Relaxed structures: Cu2SiSSe2

In Cu2SiSSe2, one Si atom in 6 was replaced by Al or In. All runs used one cell of 36 atoms, in which the atoms and the lattice relaxed.

Cu2SiSSe2 (Cmc21), relaxed in SOGGA11 (VASP):
{"group": "Cmc2_1", "cell": {"a": 11.294, "b": 6.617, "c": 6.248}, "sites": [["Cu", "8b", 0.1421, 0.334, 0.0037], ["S", "4a", 0, 0.1439, 0.8379], ["Se", "8b", 0.1683, 0.3206, 0.3849], ["Si", "4a", 0, 0.1612, 0.4767]]}

Al substituting for Si in Cu2SiSSe2 (Cmc21), 1 in 6, relaxed in r2SCAN (VASP):
36
Lattice="0 6.584 6.248 -5.705 -3.3002 6.2567 5.705 -3.3002 6.2567" pbc="T T T"
Si 0 2.236 3.021
Cu -1.728 -1.153 3.107
Cu 1.728 -1.153 3.107
S 0 2.301 5.311
Se -1.87 -1.161 5.482
Se 1.87 -1.161 5.482
Si 0 4.35 6.14
Si 0 -2.215 6.171
Cu -1.734 1.131 6.245
Cu 1.734 1.131 6.245
Cu -3.957 -2.173 6.278
Cu 3.957 -2.173 6.278
S 0 -2.255 8.38
S 0 4.273 8.421
Se -1.86 1.15 8.623
Se 1.86 1.15 8.623
Se -3.83 -2.144 8.655
Se 3.83 -2.144 8.655
Al 0 -4.359 9.304
Si 0 2.237 9.28
Cu -1.713 -1.137 9.378
Cu 1.713 -1.137 9.378
Cu -3.961 2.165 9.37
Cu 3.961 2.165 9.37
S 0 2.308 11.562
S 0 -4.293 11.659
Se -3.836 2.125 11.744
Se 3.836 2.125 11.744
Se -1.857 -1.18 11.751
Se 1.857 -1.18 11.751
Si 0 -2.272 12.433
Cu -1.714 1.118 12.506
Cu 1.714 1.118 12.506
S 0 -2.31 14.715
Se -1.927 1.119 14.857
Se 1.927 1.119 14.857

Al substituting for Si in Cu2SiSSe2 (Cmc21), 1 in 6, relaxed in PBEsol (GPAW):
36
Lattice="0 6.5444 6.2289 -5.6777 -3.2822 6.2395 5.6777 -3.2822 6.2395" pbc="T T T"
Si 0 2.208 3.011
Cu -1.714 -1.16 3.105
Cu 1.714 -1.16 3.105
S 0 2.271 5.304
Se -1.885 -1.138 5.462
Se 1.885 -1.138 5.462
Si 0 4.335 6.121
Si 0 -2.194 6.152
Cu -1.723 1.131 6.229
Cu 1.723 1.131 6.229
Cu -3.939 -2.149 6.269
Cu 3.939 -2.149 6.269
S 0 -2.226 8.37
S 0 4.258 8.404
Se -3.787 -2.159 8.628
Se 3.787 -2.159 8.628
Se -1.878 1.126 8.591
Se 1.878 1.126 8.591
Al 0 -4.344 9.275
Cu -3.956 2.139 9.346
Cu 3.956 2.139 9.346
Si 0 2.21 9.253
Cu -1.709 -1.135 9.352
Cu 1.709 -1.135 9.352
S 0 2.276 11.54
S 0 -4.286 11.635
Se -1.872 -1.156 11.709
Se 1.872 -1.156 11.709
Se -3.795 2.133 11.703
Se 3.795 2.133 11.703
Si 0 -2.248 12.397
Cu -1.71 1.119 12.465
Cu 1.71 1.119 12.465
S 0 -2.288 14.681
Se -1.937 1.091 14.805
Se 1.937 1.091 14.805

Al substituting for Si in Cu2SiSSe2 (Cmc21), 1 in 6, relaxed in SOGGA11 (VASP):
36
Lattice="0 6.6285 6.2652 -5.6194 -3.3399 6.2924 5.6194 -3.3399 6.2924" pbc="T T T"
Si 0 2.229 2.983
Cu -1.577 -1.131 3.151
Cu 1.577 -1.131 3.151
S 0 2.36 5.249
Se -1.903 -1.178 5.527
Se 1.903 -1.178 5.527
Si 0 -2.217 6.15
Si 0 4.38 6.111
Cu -3.994 -2.243 6.349
Cu 3.994 -2.243 6.349
Cu -1.614 1.103 6.299
Cu 1.614 1.103 6.299
S 0 -2.343 8.342
S 0 4.217 8.363
Se -3.71 -2.177 8.73
Se 3.71 -2.177 8.73
Se -1.889 1.143 8.684
Se 1.889 1.143 8.684
Al 0 -4.426 9.304
Si 0 2.221 9.276
Cu -1.58 -1.122 9.468
Cu 1.58 -1.122 9.468
Cu -4.006 2.196 9.453
Cu 4.006 2.196 9.453
S 0 2.379 11.531
S 0 -4.304 11.651
Se -1.874 -1.209 11.845
Se 1.874 -1.209 11.845
Se -3.718 2.108 11.829
Se 3.718 2.108 11.829
Si 0 -2.308 12.467
Cu -1.574 1.082 12.593
Cu 1.574 1.082 12.593
S 0 -2.42 14.721
Se -1.961 1.101 14.952
Se 1.961 1.101 14.952

In substituting for Si in Cu2SiSSe2 (Cmc21), 1 in 6, relaxed in r2SCAN (VASP):
36
Lattice="0 6.5925 6.2858 -5.7455 -3.3137 6.3043 5.7455 -3.3137 6.3043" pbc="T T T"
Cu -1.703 -1.156 3.127
Cu 1.703 -1.156 3.127
Si 0 2.246 3.063
S 0 2.308 5.359
Se -1.885 -1.155 5.502
Se 1.885 -1.155 5.502
Si 0 -2.182 6.199
Si 0 4.367 6.171
Cu -1.759 1.138 6.286
Cu 1.759 1.138 6.286
Cu -3.933 -2.183 6.373
Cu 3.933 -2.183 6.373
S 0 -2.139 8.38
S 0 4.267 8.458
Se -1.858 1.14 8.673
Se 1.858 1.14 8.673
Se -3.86 -2.152 8.757
Se 3.86 -2.152 8.757
Si 0 2.234 9.342
In 0 -4.443 9.397
Cu -1.743 -1.137 9.442
Cu 1.743 -1.137 9.442
Cu -3.96 2.135 9.435
Cu 3.96 2.135 9.435
S 0 2.318 11.637
Se -1.854 -1.216 11.827
Se 1.854 -1.216 11.827
Se -3.874 2.136 11.814
Se 3.874 2.136 11.814
S 0 -4.341 11.94
Cu -1.73 1.11 12.537
Cu 1.73 1.11 12.537
Si 0 -2.286 12.574
S 0 -2.311 14.861
Se -2.087 1.021 14.874
Se 2.087 1.021 14.874

In substituting for Si in Cu2SiSSe2 (Cmc21), 1 in 6, relaxed in PBEsol (GPAW):
36
Lattice="0 6.5499 6.2594 -5.7155 -3.2967 6.2825 5.7155 -3.2967 6.2825" pbc="T T T"
Si 0 2.217 3.046
Cu -1.691 -1.159 3.123
Cu 1.691 -1.159 3.123
S 0 2.274 5.345
Se -1.895 -1.136 5.48
Se 1.895 -1.136 5.48
Si 0 4.346 6.146
Si 0 -2.172 6.182
Cu -1.744 1.137 6.259
Cu 1.744 1.137 6.259
Cu -3.908 -2.162 6.353
Cu 3.908 -2.162 6.353
S 0 -2.12 8.376
S 0 4.248 8.435
Se -1.873 1.115 8.63
Se 1.873 1.115 8.63
Se -3.815 -2.167 8.719
Se 3.815 -2.167 8.719
Si 0 2.204 9.311
In 0 -4.425 9.362
Cu -1.738 -1.135 9.412
Cu 1.738 -1.135 9.412
Cu -3.95 2.111 9.4
Cu 3.95 2.111 9.4
S 0 2.275 11.61
Se -1.869 -1.195 11.777
Se 1.869 -1.195 11.777
Se -3.832 2.139 11.761
Se 3.832 2.139 11.761
S 0 -4.336 11.896
Si 0 -2.266 12.526
Cu -1.734 1.105 12.485
Cu 1.734 1.105 12.485
S 0 -2.29 14.813
Se -2.088 0.997 14.813
Se 2.088 0.997 14.813

In substituting for Si in Cu2SiSSe2 (Cmc21), 1 in 6, relaxed in SOGGA11 (VASP):
36
Lattice="0 6.6011 6.3053 -5.6672 -3.3561 6.364 5.6672 -3.3561 6.364" pbc="T T T"
Si 0 2.246 3.031
Cu -1.536 -1.119 3.135
Cu 1.536 -1.119 3.135
S 0 2.347 5.304
Se -1.899 -1.172 5.515
Se 1.899 -1.172 5.515
Si 0 4.379 6.135
Si 0 -2.195 6.173
Cu -1.632 1.094 6.357
Cu 1.632 1.094 6.357
Cu -3.877 -2.251 6.507
Cu 3.877 -2.251 6.507
S 0 -2.259 8.335
S 0 4.167 8.384
Se -1.878 1.086 8.751
Se 1.878 1.086 8.751
Se -3.729 -2.163 8.891
Se 3.729 -2.163 8.891
Si 0 2.185 9.351
In 0 -4.524 9.499
Cu -3.968 2.162 9.53
Cu 3.968 2.162 9.53
Cu -1.555 -1.154 9.604
Cu 1.555 -1.154 9.604
S 0 2.342 11.618
Se -3.764 2.096 11.914
Se 3.764 2.096 11.914
Se -1.868 -1.297 11.974
Se 1.868 -1.297 11.974
S 0 -4.419 12.057
Cu -1.611 1.038 12.625
Cu 1.611 1.038 12.625
Si 0 -2.369 12.686
S 0 -2.413 14.937
Se -2.134 0.98 14.969
Se 2.134 0.98 14.969
